Relaxed structures from a DFT study of pyridine adsorbed on bare Si0.5Ge0.5(100), with buckled dimers (p(2×2))

They can include metastable forms and reference structures, such as a clean host or a free molecule. Learned potentials proposed many of the starting structures, and made any amorphous part.

A slab (C5Ge28H21NSi28), relaxed in r2SCAN+rVV10 with the first 32 atoms held:
83
Lattice="11.0667 0 0 0 11.0667 0 0 0 31" pbc="T T F"
H 3.598 0.842 5.015
H 9.121 0.841 5.006
H 4.704 1.916 5.021
H 10.257 1.954 5.036
H 0.807 3.582 5.037
H 6.372 3.599 5.017
H 1.93 4.685 5.029
H 7.483 4.721 5.046
H 9.133 6.326 5.044
H 3.584 6.371 5
H 4.724 7.489 5.036
H 10.237 7.505 5.044
H 0.831 9.102 5.049
H 6.342 9.119 5.042
H 1.928 10.234 5.017
H 7.467 10.225 5.018
Ge 2.767 0 5.959
Ge 8.3 0 5.959
Si 0 2.767 5.959
Ge 5.533 2.767 5.959
Ge 2.767 5.533 5.959
Si 8.3 5.533 5.959
Si 0 8.3 5.959
Si 5.533 8.3 5.959
Si 1.383 1.383 7.343
Ge 6.917 1.383 7.343
Si 4.15 4.15 7.343
Ge 9.683 4.15 7.343
Si 1.383 6.917 7.343
Si 6.917 6.917 7.343
Ge 4.15 9.683 7.343
Ge 9.683 9.683 7.343
Si 2.711 2.826 8.673
Si 0.041 5.517 8.696
Ge 5.544 5.519 8.725
Ge 2.772 8.257 8.74
Si 8.243 8.323 8.688
Si 5.541 11.062 8.716
Ge 0.006 0.032 8.766
Ge 8.349 2.721 8.79
Ge 4.085 1.389 9.98
Ge 9.639 6.897 9.964
Si 1.404 9.665 10.049
Si 6.943 4.133 10.062
Si 1.355 4.15 10.137
Si 9.734 1.386 10.243
Ge 4.188 6.909 10.229
Ge 6.894 9.694 10.177
Ge 5.523 2.765 11.401
Si 8.264 5.544 11.358
Ge 11.024 8.303 11.364
Si 2.748 11.049 11.352
Si 0.051 2.769 11.581
Ge 2.721 5.514 11.62
Si 5.536 8.328 11.643
Ge 8.355 11.054 11.659
Si 1.513 1.331 12.826
Ge 9.618 4.217 12.867
Si 7.041 6.932 12.863
Si 9.721 9.524 12.933
Si 4.042 9.75 12.855
Ge 6.979 1.526 13.03
Ge 4.083 4.021 13.025
Ge 1.455 7.117 13.004
Si 4.843 0.719 13.636
Si 6.194 4.897 13.642
Si 10.4 6.329 13.64
Si 0.567 10.527 13.904
Ge 3.127 2.228 14.499
Ge 7.876 3.35 14.508
Ge 8.7 7.871 14.458
Ge 2.391 8.899 14.504
H 10.9 2.032 15.008
N 11.004 0.05 15.591
C 10.707 1.345 15.822
H 11.037 9.179 16.314
C 10.772 10.2 16.557
C 10.179 1.763 17.025
H 9.947 2.811 17.158
C 10.236 10.558 17.775
C 9.938 0.826 18.02
H 10.056 9.792 18.517
H 9.518 1.13 18.971

A slab (C5Ge28H21NSi28), relaxed in r2SCAN+rVV10 with the first 32 atoms held:
83
Lattice="11.0667 0 0 0 11.0667 0 0 0 31" pbc="T T F"
H 3.598 0.842 5.015
H 9.121 0.841 5.006
H 4.704 1.916 5.021
H 10.257 1.954 5.036
H 0.807 3.582 5.037
H 6.372 3.599 5.017
H 1.93 4.685 5.029
H 7.483 4.721 5.046
H 9.133 6.326 5.044
H 3.584 6.371 5
H 4.724 7.489 5.036
H 10.237 7.505 5.044
H 0.831 9.102 5.049
H 6.342 9.119 5.042
H 1.928 10.234 5.017
H 7.467 10.225 5.018
Ge 2.767 0 5.959
Ge 8.3 0 5.959
Si 0 2.767 5.959
Ge 5.533 2.767 5.959
Ge 2.767 5.533 5.959
Si 8.3 5.533 5.959
Si 0 8.3 5.959
Si 5.533 8.3 5.959
Si 1.383 1.383 7.343
Ge 6.917 1.383 7.343
Si 4.15 4.15 7.343
Ge 9.683 4.15 7.343
Si 1.383 6.917 7.343
Si 6.917 6.917 7.343
Ge 4.15 9.683 7.343
Ge 9.683 9.683 7.343
Si 2.71 2.824 8.67
Si 0.044 5.522 8.703
Ge 5.544 5.526 8.715
Ge 2.77 8.255 8.742
Si 8.242 8.322 8.688
Si 5.541 11.061 8.719
Ge 0.006 0.03 8.762
Ge 8.35 2.717 8.789
Ge 4.11 1.421 9.981
Si 6.962 4.163 10.041
Ge 9.656 6.924 9.976
Si 1.431 9.697 10.048
Si 1.348 4.133 10.137
Si 9.727 1.367 10.241
Ge 4.179 6.892 10.228
Ge 6.887 9.677 10.18
Ge 5.57 2.795 11.374
Si 8.296 5.545 11.354
Ge 0.006 8.329 11.384
Si 2.79 11.059 11.353
Si 0.046 2.74 11.579
Ge 2.738 5.464 11.619
Si 5.529 8.298 11.646
Ge 8.334 11.046 11.661
Si 1.5 1.312 12.845
Si 4.026 9.726 12.839
Ge 9.588 4.14 12.875
Si 7.017 6.864 12.852
Ge 6.891 1.508 12.956
Ge 4.065 3.944 13.031
Ge 1.426 7.037 12.994
Si 9.649 9.504 12.984
Si 6.181 4.809 13.622
Si 0.661 10.336 13.6
Si 10.38 6.233 13.659
Si 4.925 0.525 13.941
Ge 3.121 2.162 14.531
Ge 7.855 3.254 14.501
Ge 8.684 7.785 14.455
Ge 2.38 8.828 14.465
H 5.653 9.019 15.054
N 5.576 11.008 15.619
C 5.871 9.714 15.855
H 5.577 1.888 16.319
C 5.838 0.868 16.568
C 6.433 9.307 17.048
H 6.666 8.261 17.183
C 6.404 0.52 17.774
C 6.703 10.253 18.026
H 6.608 1.294 18.501
H 7.147 9.959 18.969

A slab (C5Ge28H21NSi28), relaxed in r2SCAN+rVV10 with the first 32 atoms held:
83
Lattice="11.0667 0 0 0 11.0667 0 0 0 31" pbc="T T F"
H 3.598 0.842 5.015
H 9.121 0.841 5.006
H 4.704 1.916 5.021
H 10.257 1.954 5.036
H 0.807 3.582 5.037
H 6.372 3.599 5.017
H 1.93 4.685 5.029
H 7.483 4.721 5.046
H 9.133 6.326 5.044
H 3.584 6.371 5
H 4.724 7.489 5.036
H 10.237 7.505 5.044
H 0.831 9.102 5.049
H 6.342 9.119 5.042
H 1.928 10.234 5.017
H 7.467 10.225 5.018
Ge 2.767 0 5.959
Ge 8.3 0 5.959
Si 0 2.767 5.959
Ge 5.533 2.767 5.959
Ge 2.767 5.533 5.959
Si 8.3 5.533 5.959
Si 0 8.3 5.959
Si 5.533 8.3 5.959
Si 1.383 1.383 7.343
Ge 6.917 1.383 7.343
Si 4.15 4.15 7.343
Ge 9.683 4.15 7.343
Si 1.383 6.917 7.343
Si 6.917 6.917 7.343
Ge 4.15 9.683 7.343
Ge 9.683 9.683 7.343
Si 2.711 2.825 8.673
Si 0.041 5.517 8.699
Ge 5.544 5.519 8.724
Ge 2.771 8.258 8.739
Si 8.245 8.321 8.688
Si 5.543 11.06 8.716
Ge 0.007 0.033 8.765
Ge 8.351 2.719 8.79
Ge 4.089 1.39 9.979
Ge 9.645 6.902 9.97
Si 1.411 9.674 10.048
Si 1.351 4.142 10.14
Si 6.952 4.14 10.059
Si 9.736 1.385 10.246
Ge 4.186 6.908 10.227
Ge 6.895 9.689 10.176
Ge 5.525 2.774 11.391
Si 8.273 5.542 11.362
Ge 11.032 8.316 11.364
Si 2.754 11.054 11.357
Si 0.052 2.761 11.595
Ge 2.716 5.511 11.614
Si 5.538 8.32 11.642
Ge 8.354 11.05 11.656
Si 1.51 1.317 12.842
Ge 9.614 4.202 12.88
Si 7.044 6.926 12.863
Si 9.718 9.521 12.939
Si 4.04 9.732 12.855
Ge 6.966 1.524 13.016
Ge 4.086 4.027 13.017
Ge 1.435 7.103 12.994
Si 4.838 0.703 13.63
Si 6.197 4.893 13.646
Si 10.384 6.316 13.653
Si 0.564 10.498 13.925
Ge 3.136 2.232 14.482
Ge 7.875 3.337 14.511
Ge 8.694 7.868 14.465
Ge 2.389 8.863 14.493
H 9.121 0.25 15.106
N 0.052 0.102 15.625
C 9.841 0.441 15.893
H 2.008 0.018 16.291
C 1.006 0.326 16.556
C 9.478 1.005 17.098
H 8.442 1.269 17.259
C 0.703 0.895 17.776
C 10.455 1.237 18.058
H 1.5 1.065 18.486
H 10.194 1.684 19.009

A slab (C5Ge28H21NSi28), relaxed in r2SCAN+rVV10 with the first 32 atoms held:
83
Lattice="11.0667 0 0 0 11.0667 0 0 0 31" pbc="T T F"
H 3.598 0.842 5.015
H 9.121 0.841 5.006
H 4.704 1.916 5.021
H 10.257 1.954 5.036
H 0.807 3.582 5.037
H 6.372 3.599 5.017
H 1.93 4.685 5.029
H 7.483 4.721 5.046
H 9.133 6.326 5.044
H 3.584 6.371 5
H 4.724 7.489 5.036
H 10.237 7.505 5.044
H 0.831 9.102 5.049
H 6.342 9.119 5.042
H 1.928 10.234 5.017
H 7.467 10.225 5.018
Ge 2.767 0 5.959
Ge 8.3 0 5.959
Si 0 2.767 5.959
Ge 5.533 2.767 5.959
Ge 2.767 5.533 5.959
Si 8.3 5.533 5.959
Si 0 8.3 5.959
Si 5.533 8.3 5.959
Si 1.383 1.383 7.343
Ge 6.917 1.383 7.343
Si 4.15 4.15 7.343
Ge 9.683 4.15 7.343
Si 1.383 6.917 7.343
Si 6.917 6.917 7.343
Ge 4.15 9.683 7.343
Ge 9.683 9.683 7.343
Si 2.71 2.826 8.673
Si 0.042 5.526 8.703
Ge 5.543 5.519 8.725
Ge 2.772 8.257 8.743
Si 8.243 8.323 8.689
Si 5.54 11.052 8.71
Ge 0.006 0.033 8.766
Ge 8.35 2.72 8.786
Ge 4.091 1.383 9.966
Ge 9.63 6.9 9.979
Si 6.943 4.128 10.055
Si 1.355 4.153 10.14
Si 1.407 9.673 10.052
Si 9.736 1.389 10.24
Ge 4.186 6.908 10.233
Ge 6.894 9.691 10.177
Ge 5.51 2.753 11.369
Si 8.256 5.539 11.358
Ge 11.041 8.313 11.387
Si 2.752 11.054 11.359
Si 0.035 2.787 11.582
Ge 2.74 5.493 11.63
Si 5.549 8.314 11.647
Ge 8.338 0.008 11.651
Si 1.508 1.379 12.845
Si 4.059 9.75 12.849
Ge 9.594 4.21 12.881
Si 7.046 6.892 12.853
Ge 6.985 1.563 13.02
Ge 4.163 3.998 12.961
Ge 1.441 7.077 13.014
Si 9.659 9.544 12.975
Si 4.864 0.728 13.621
Si 0.654 10.414 13.607
Si 10.375 6.313 13.658
Si 6.117 5.015 13.946
Ge 3.161 2.25 14.487
Ge 8.676 7.859 14.466
Ge 2.373 8.902 14.465
Ge 7.895 3.338 14.554
H 5.404 7.585 15.083
N 5.465 5.591 15.628
C 5.181 6.885 15.878
H 5.443 3.636 16.31
C 5.196 4.657 16.57
C 4.628 7.286 17.077
H 4.404 8.333 17.224
C 4.638 4.999 17.782
C 4.353 6.333 18.048
H 4.428 4.22 18.501
H 3.914 6.623 18.994

A slab (C5Ge28H21NSi28), relaxed in r2SCAN+rVV10 with the first 32 atoms held:
83
Lattice="11.0667 0 0 0 11.0667 0 0 0 31" pbc="T T F"
H 3.598 0.842 5.015
H 9.121 0.841 5.006
H 4.704 1.916 5.021
H 10.257 1.954 5.036
H 0.807 3.582 5.037
H 6.372 3.599 5.017
H 1.93 4.685 5.029
H 7.483 4.721 5.046
H 9.133 6.326 5.044
H 3.584 6.371 5
H 4.724 7.489 5.036
H 10.237 7.505 5.044
H 0.831 9.102 5.049
H 6.342 9.119 5.042
H 1.928 10.234 5.017
H 7.467 10.225 5.018
Ge 2.767 0 5.959
Ge 8.3 0 5.959
Si 0 2.767 5.959
Ge 5.533 2.767 5.959
Ge 2.767 5.533 5.959
Si 8.3 5.533 5.959
Si 0 8.3 5.959
Si 5.533 8.3 5.959
Si 1.383 1.383 7.343
Ge 6.917 1.383 7.343
Si 4.15 4.15 7.343
Ge 9.683 4.15 7.343
Si 1.383 6.917 7.343
Si 6.917 6.917 7.343
Ge 4.15 9.683 7.343
Ge 9.683 9.683 7.343
Si 2.715 2.821 8.67
Si 0.044 5.524 8.702
Ge 5.539 5.524 8.729
Ge 2.776 8.252 8.745
Si 8.245 8.318 8.682
Si 5.54 11.053 8.711
Ge 0.009 0.031 8.768
Ge 8.338 2.734 8.787
Ge 4.1 1.391 9.973
Ge 9.633 6.901 9.975
Si 6.94 4.147 10.07
Si 1.369 4.154 10.132
Si 1.419 9.672 10.053
Si 9.727 1.4 10.224
Ge 6.884 9.67 10.164
Ge 4.182 6.904 10.251
Ge 5.488 2.791 11.38
Si 8.243 5.575 11.369
Ge 11.046 8.309 11.379
Si 2.762 11.056 11.363
Si 0.055 2.771 11.557
Ge 8.351 11.046 11.605
Ge 2.739 5.476 11.65
Si 5.554 8.309 11.666
Si 1.503 1.368 12.842
Ge 9.677 4.261 12.836
Ge 6.889 1.427 12.949
Si 7.035 6.902 12.908
Si 4.037 9.719 12.865
Ge 4.15 4.003 13.029
Ge 1.428 7.07 13.014
Si 9.672 9.553 12.951
Si 0.664 10.402 13.594
Si 4.768 0.696 13.675
Si 10.364 6.357 13.723
Ge 7.753 3.4 14.088
Si 6.025 5.101 14.077
Ge 3.099 2.257 14.529
Ge 8.662 7.929 14.48
Ge 2.365 8.873 14.485
C 5.927 5.227 16.037
C 7.878 3.304 16.127
H 5.222 6.007 16.326
H 8.649 2.592 16.415
C 6.507 2.923 16.549
C 5.553 3.864 16.521
N 8.257 4.646 16.519
C 7.327 5.521 16.482
H 4.537 3.674 16.843
H 7.573 6.537 16.785
H 6.314 1.913 16.892
